Relaxed structures: I4/mmm VNi3(001) on Cmcm NaAlF4(010)

3 cells of VNi3(001) on 2 of NaAlF4(010), with [100] along [100]; the film is strained by +3.5% and −0.2% in the plane and −1.5% along its normal. The learned potential PET-MAD placed the film on the substrate, for up to three pairs of terminations. DFT then relaxed up to 6 Å on each side of the interface, with the rest of the substrate held and the rest of the film rigid, and the same atoms of each slab alone.

The interface (12 Al, 48 F, 12 Na, 36 Ni and 12 V atoms), relaxed in r2SCAN+rVV10:
120
Lattice="3.6063 0 0 0 10.4296 0 0 0 48" pbc="T T F"
F 3.605 0.036 6.821
F 3.606 2.583 6.831
Na 1.801 3.917 6.813
F 3.605 5.251 6.821
F 3.606 7.798 6.831
Na 1.801 9.132 6.813
Al 3.606 1.304 8.036
Al 3.606 6.519 8.036
F 1.802 1.302 8.13
F 1.802 6.516 8.13
F 3.604 2.602 9.342
F 0 5.211 9.334
F 3.604 7.816 9.342
F 0 10.426 9.334
F 1.803 3.912 10.544
F 1.803 9.127 10.544
Al 0.001 3.911 10.61
Al 0.001 9.126 10.61
F 0 2.666 11.872
F 0 5.156 11.872
F 0 7.881 11.872
F 0 10.371 11.872
Na 1.803 1.304 12.226
Na 1.803 6.518 12.226
Na 0 3.911 13.841
Na 0 9.126 13.841
F 1.803 0.059 14.194
F 1.803 2.549 14.194
F 1.803 5.274 14.194
F 1.803 7.764 14.194
F 0 1.304 15.521
Al 1.803 1.304 15.458
F 0 6.518 15.521
Al 1.803 6.518 15.458
F 1.803 0 16.724
F 1.803 2.607 16.724
F 1.803 5.215 16.724
F 1.803 7.822 16.724
F 0 3.911 17.928
F 0 9.126 17.928
Al 1.803 3.911 17.991
Al 1.803 9.126 17.991
F 1.803 2.666 19.255
F 1.803 5.156 19.255
F 1.803 7.881 19.255
F 1.803 10.371 19.255
Na 0 1.304 19.608
Na 0 6.518 19.608
Na 1.803 3.911 21.223
Na 1.803 9.126 21.223
F 0 0.059 21.577
F 0 2.549 21.577
F 0 5.274 21.577
F 0 7.764 21.577
Al 0 1.306 22.846
Al 3.606 6.519 22.835
F 1.803 1.303 22.908
F 1.802 6.516 22.91
F 0 7.877 24.04
F 3.606 5.184 24.069
F 3.605 0.054 24.179
F 3.605 2.574 24.166
F 1.803 3.855 25.316
F 1.804 9.186 25.305
Al 0 3.927 25.414
Al 0 9.104 25.4
F 0 5.242 26.524
F 0 7.767 26.478
Na 1.803 1.284 26.597
Na 1.803 6.513 26.646
F 3.606 2.721 26.742
F 3.606 10.275 26.755
V 3.606 2.954 29.086
V 3.606 9.984 29.081
Ni 1.802 1.254 29.331
Ni 1.802 4.731 29.314
V 3.606 6.458 29.278
Ni 1.802 8.194 29.307
Ni 3.605 1.25 30.922
Ni 3.605 4.701 30.933
Ni 3.605 8.227 30.925
Ni 1.802 9.938 30.948
Ni 1.802 2.99 30.955
Ni 1.802 6.465 30.985
V 1.802 1.248 32.699
Ni 3.605 2.979 32.688
V 1.802 4.717 32.713
Ni 3.605 6.465 32.688
V 1.802 8.212 32.711
Ni 3.605 9.947 32.685
Ni 3.605 1.249 34.437
Ni 1.802 2.987 34.425
Ni 3.605 4.726 34.437
Ni 1.802 6.464 34.425
Ni 3.605 8.202 34.437
Ni 1.802 9.941 34.425
Ni 1.802 1.249 36.181
V 3.605 2.988 36.181
Ni 1.802 4.726 36.181
V 3.605 6.464 36.181
Ni 1.802 8.202 36.181
V 3.605 9.941 36.181
Ni 0 1.248 37.905
Ni 1.803 2.987 37.915
Ni 0 4.725 37.905
Ni 1.803 6.463 37.915
Ni 0 8.201 37.905
Ni 1.803 9.94 37.915
V 1.803 1.25 39.681
Ni 3.605 2.987 39.674
V 1.803 4.726 39.681
Ni 3.605 6.464 39.674
V 1.803 8.203 39.681
Ni 3.605 9.941 39.674
Ni 0.001 1.25 41.298
Ni 1.803 2.987 41.288
Ni 0.001 4.726 41.298
Ni 1.803 6.464 41.288
Ni 0.001 8.203 41.298
Ni 1.803 9.94 41.288

The strained slab of I4/mmm VNi3(001) alone (36 Ni and 12 V atoms), relaxed in r2SCAN+rVV10:
48
Lattice="3.6063 0 0 0 10.4296 0 0 0 25.6" pbc="T T F"
V 0 2.986 6.739
V 3.606 6.463 6.738
V 0 9.94 6.739
Ni 1.801 1.248 6.822
Ni 1.801 4.724 6.822
Ni 1.801 8.2 6.822
Ni 3.604 1.248 8.464
Ni 1.801 2.986 8.491
Ni 3.604 4.724 8.463
Ni 1.801 6.462 8.491
Ni 3.604 8.201 8.463
Ni 1.801 9.939 8.491
Ni 3.605 2.986 10.23
Ni 3.605 6.463 10.229
Ni 3.605 9.939 10.23
V 1.801 1.248 10.254
V 1.801 4.724 10.254
V 1.801 8.201 10.254
Ni 3.605 1.248 11.98
Ni 1.802 2.986 11.968
Ni 3.605 4.724 11.98
Ni 1.802 6.462 11.968
Ni 3.605 8.201 11.98
Ni 1.802 9.939 11.968
Ni 1.801 1.248 13.724
V 3.605 2.986 13.725
Ni 1.801 4.724 13.724
V 3.605 6.463 13.725
Ni 1.801 8.201 13.724
V 3.605 9.94 13.725
Ni 3.606 1.247 15.448
Ni 3.606 4.724 15.448
Ni 3.606 8.2 15.448
Ni 1.802 2.986 15.458
Ni 1.802 6.462 15.458
Ni 1.802 9.939 15.458
V 1.803 1.248 17.224
Ni 3.604 2.986 17.218
V 1.803 4.725 17.224
Ni 3.604 6.463 17.218
V 1.803 8.201 17.224
Ni 3.604 9.939 17.218
Ni 0 1.248 18.842
Ni 1.802 2.986 18.831
Ni 0 4.725 18.842
Ni 1.802 6.462 18.831
Ni 0 8.201 18.842
Ni 1.802 9.939 18.831

The interface (12 Al, 48 F, 12 Na, 36 Ni and 12 V atoms), relaxed in r2SCAN+rVV10:
120
Lattice="3.6063 0 0 0 10.4296 0 0 0 48" pbc="T T F"
F 3.605 0.036 6.771
F 3.606 2.583 6.781
Na 1.801 3.917 6.763
F 3.605 5.251 6.771
F 3.606 7.798 6.781
Na 1.801 9.132 6.763
Al 3.606 1.304 7.986
Al 3.606 6.519 7.986
F 1.802 1.302 8.08
F 1.802 6.516 8.08
F 3.604 2.602 9.292
F 0 5.211 9.284
F 3.604 7.816 9.292
F 0 10.426 9.284
F 1.803 3.912 10.494
F 1.803 9.127 10.494
Al 0.001 3.911 10.56
Al 0.001 9.126 10.56
F 0 2.666 11.822
F 0 5.156 11.822
F 0 7.881 11.822
F 0 10.371 11.822
Na 1.803 1.304 12.176
Na 1.803 6.518 12.176
Na 0 3.911 13.791
Na 0 9.126 13.791
F 1.803 0.059 14.144
F 1.803 2.549 14.144
F 1.803 5.274 14.144
F 1.803 7.764 14.144
Al 1.803 1.304 15.408
Al 1.803 6.518 15.408
F 0 1.304 15.471
F 0 6.518 15.471
F 1.803 0 16.675
F 1.803 2.607 16.675
F 1.803 5.215 16.675
F 1.803 7.822 16.675
F 0 3.911 17.878
Al 1.803 3.911 17.941
F 0 9.126 17.878
Al 1.803 9.126 17.941
F 1.803 2.666 19.205
F 1.803 5.156 19.205
F 1.803 7.881 19.205
F 1.803 10.371 19.205
Na 0 1.304 19.559
Na 0 6.518 19.559
Na 1.803 3.911 21.173
Na 1.803 9.126 21.173
F 0 0.059 21.527
F 0 2.549 21.527
F 0 5.274 21.527
F 0 7.764 21.527
Al 0 1.304 22.788
Al 3.606 6.519 22.788
F 1.803 1.302 22.855
F 1.802 6.52 22.854
F 3.605 0.01 24.074
F 3.606 2.6 24.069
F 3.606 5.21 24.051
F 3.606 7.828 24.056
F 1.802 3.903 25.258
F 1.802 9.136 25.265
Al 3.605 3.916 25.357
Al 3.605 9.123 25.361
Na 1.802 1.303 26.52
F 3.604 2.655 26.581
F 3.605 5.19 26.554
Na 1.802 6.521 26.603
F 3.605 7.849 26.558
F 3.604 10.384 26.587
Ni 3.578 3.139 29.278
Ni 1.775 4.893 29.3
Ni 3.578 6.631 29.309
Ni 1.775 8.369 29.293
Ni 3.578 10.128 29.271
Ni 1.775 1.421 29.363
V 3.577 1.416 30.945
Ni 1.774 3.172 30.91
V 3.577 4.889 30.928
Ni 1.774 6.634 30.901
V 3.577 8.378 30.926
Ni 1.774 10.092 30.904
Ni 1.774 1.417 32.694
Ni 3.577 3.158 32.684
Ni 1.774 4.899 32.698
Ni 3.577 6.634 32.676
Ni 1.774 8.369 32.697
Ni 3.577 10.107 32.683
Ni 3.577 1.418 34.416
V 1.774 3.156 34.416
Ni 3.577 4.894 34.416
V 1.774 6.633 34.416
Ni 3.577 8.371 34.416
V 1.774 10.11 34.416
Ni 1.774 1.418 36.16
Ni 3.577 3.156 36.172
Ni 1.774 4.894 36.16
Ni 3.577 6.633 36.172
Ni 1.774 8.371 36.16
Ni 3.577 10.109 36.172
V 3.575 1.419 37.888
Ni 1.775 3.157 37.909
V 3.575 4.896 37.888
Ni 1.775 6.634 37.909
V 3.575 8.372 37.888
Ni 1.775 10.111 37.909
Ni 1.775 1.418 39.673
Ni 3.578 3.155 39.655
Ni 1.775 4.894 39.673
Ni 3.578 6.632 39.655
Ni 1.775 8.371 39.673
Ni 3.578 10.108 39.655
Ni 3.577 1.419 41.347
Ni 3.577 4.895 41.347
Ni 3.577 8.372 41.347
V 1.776 3.158 41.381
V 1.776 6.634 41.381
V 1.776 10.111 41.381

The strained slab of I4/mmm VNi3(001) alone (36 Ni and 12 V atoms), relaxed in r2SCAN+rVV10:
48
Lattice="3.6063 0 0 0 10.4296 0 0 0 25.6" pbc="T T F"
Ni 1.766 1.425 6.755
Ni 3.57 3.163 6.769
Ni 1.766 4.902 6.755
Ni 3.57 6.64 6.769
Ni 1.766 8.378 6.755
Ni 3.57 10.116 6.769
V 3.569 1.425 8.393
Ni 1.766 3.163 8.364
V 3.569 4.902 8.392
Ni 1.766 6.64 8.363
V 3.569 8.378 8.392
Ni 1.766 10.116 8.364
Ni 3.569 3.163 10.142
Ni 3.569 6.64 10.141
Ni 3.569 10.116 10.142
Ni 1.766 1.425 10.158
Ni 1.766 4.902 10.158
Ni 1.766 8.378 10.158
Ni 3.569 1.425 11.876
V 1.766 3.164 11.876
Ni 3.569 4.902 11.876
V 1.766 6.64 11.876
Ni 3.569 8.378 11.876
V 1.766 10.117 11.876
Ni 1.766 1.425 13.62
Ni 3.569 3.163 13.632
Ni 1.766 4.902 13.62
Ni 3.569 6.64 13.632
Ni 1.766 8.378 13.62
Ni 3.569 10.116 13.632
V 3.567 1.426 15.348
V 3.567 4.903 15.348
V 3.567 8.379 15.348
Ni 1.767 3.164 15.369
Ni 1.767 6.641 15.369
Ni 1.767 10.118 15.369
Ni 1.767 1.425 17.132
Ni 3.57 3.163 17.115
Ni 1.767 4.901 17.132
Ni 3.57 6.639 17.115
Ni 1.767 8.378 17.132
Ni 3.57 10.116 17.115
Ni 3.569 1.426 18.807
V 1.768 3.165 18.84
Ni 3.569 4.902 18.807
V 1.768 6.641 18.84
Ni 3.569 8.379 18.807
V 1.768 10.118 18.84
